Relaxed structures: In0.5625Ga0.4375As0.25P0.75/Al0.1875Ga0.8125As on GaAs(001)

Each layer is strained to the substrate's lattice, and an alloy is one quasirandom cell.

Bulk In0.5625Ga0.4375As0.25P0.75, strained in its (001) plane (4 As, 7 Ga, 9 In and 12 P atoms), relaxed in r2SCAN+rVV10:
32
Lattice="7.9917 0 0 0 7.9917 0 0 0 11.6502" pbc="T T T"
In 0.039 7.96 0.696
In 0.052 4.04 0.79
In 3.962 4.073 0.832
Ga 3.948 7.902 0.758
As 5.902 7.873 2.192
P 6 4.105 2.288
As 2.083 7.985 2.315
P 2.009 3.998 2.397
Ga 2.047 2.035 3.712
In 5.939 2.011 3.703
Ga 2.029 5.955 3.705
Ga 5.949 5.966 3.704
P 7.99 5.985 4.919
P 0.109 2.009 5.025
P 3.979 5.973 5.102
P 3.879 2.014 5.214
In 0.032 4.04 6.519
Ga 3.955 4.032 6.522
In 0.083 7.951 6.462
Ga 3.918 7.954 6.467
P 5.885 4.012 7.876
As 5.905 7.988 7.852
P 2.104 4.111 7.993
P 2.097 7.877 7.975
In 2.022 1.993 9.389
In 5.973 2.034 9.426
Ga 2.055 6.001 9.42
In 5.948 5.972 9.463
P 0.123 5.97 10.786
P 0.01 2.033 10.904
P 3.879 6.064 10.932
As 3.986 1.919 11.063

A superlattice of the two layers (4 Al, 30 As, 31 Ga, 13 In and 18 P atoms), relaxed in r2SCAN:
96
Lattice="7.9917 0 0 0 7.9917 0 0 0 34.4439" pbc="T T T"
Ga 3.972 7.977 0.711
In 0.017 4.015 0.836
In 3.986 4.013 0.778
In 0.024 7.984 0.754
As 5.878 7.91 2.215
As 2.115 0.012 2.298
P 5.968 4.083 2.316
P 2.033 3.99 2.368
Ga 2.056 2.044 3.717
Ga 2.049 5.955 3.679
Ga 5.932 5.973 3.696
In 5.932 2.015 3.754
P 0.004 5.988 4.893
P 0.12 2.012 5.039
P 3.976 5.977 5.109
P 3.868 2.018 5.242
Ga 3.953 4.04 6.537
In 0.035 4.052 6.519
In 0.086 7.944 6.464
Ga 3.912 7.953 6.482
P 5.886 4.016 7.885
As 5.905 7.987 7.862
P 2.103 4.115 8.004
P 2.096 7.876 7.989
In 2.029 1.995 9.402
In 5.965 2.036 9.439
Ga 2.058 6 9.433
In 5.94 5.972 9.478
P 0.123 5.968 10.784
P 0.012 2.036 10.906
P 3.874 6.056 10.961
As 3.984 1.92 11.099
In 0.044 7.958 12.333
In 0.061 4.043 12.438
Ga 3.945 7.893 12.444
In 3.95 4.074 12.535
As 5.927 7.853 13.846
P 6.026 4.119 13.947
As 2.056 7.976 13.988
P 1.978 3.999 14.096
In 5.986 2.007 15.317
Ga 2.008 2.018 15.396
Ga 1.996 5.963 15.408
Ga 5.996 5.964 15.386
P 4 5.98 16.725
P 7.988 5.994 16.726
P 0.081 1.987 16.772
P 3.918 2.001 16.786
Ga 0.013 4.001 18.059
Ga 3.983 4.004 18.075
Al 0.015 7.978 18.058
Ga 3.982 7.974 18.062
As 5.996 -0.001 19.459
As 1.996 4.009 19.495
As 5.996 3.991 19.468
As 1.997 7.972 19.489
Ga 2 1.993 20.887
Ga 5.991 1.993 20.884
Ga 1.999 5.993 20.915
Ga 5.993 5.994 20.882
As 3.997 1.996 22.307
As 7.99 1.995 22.305
As 4.003 5.992 22.313
As 7.983 5.994 22.314
Ga 3.998 0 23.731
Al 7.989 0.001 23.721
Ga 3.998 3.994 23.726
Al 7.988 3.992 23.717
As 5.998 0 25.144
As 1.995 3.996 25.134
As 5.996 3.994 25.138
As 1.992 7.991 25.14
Ga 1.999 2.001 26.556
Ga 5.991 2.001 26.558
Ga 1.998 5.99 26.558
Ga 5.992 5.99 26.559
As 3.996 1.997 27.968
As 7.99 2.003 27.974
As 3.995 5.995 27.972
As 7.991 5.989 27.981
Ga 3.996 0.003 29.387
Al 7.989 0.005 29.382
Ga 3.997 3.994 29.379
Ga 7.989 3.992 29.407
As 1.994 0.01 30.79
As 5.996 0.005 30.798
As 2.016 3.988 30.806
As 5.973 3.995 30.818
Ga 2.013 1.992 32.233
Ga 5.974 1.991 32.235
Ga 2.009 6.001 32.197
Ga 5.979 6.005 32.225
As 7.99 2.026 33.608
As 0.014 5.975 33.58
As 3.977 6.068 33.64
As 3.994 1.925 33.675
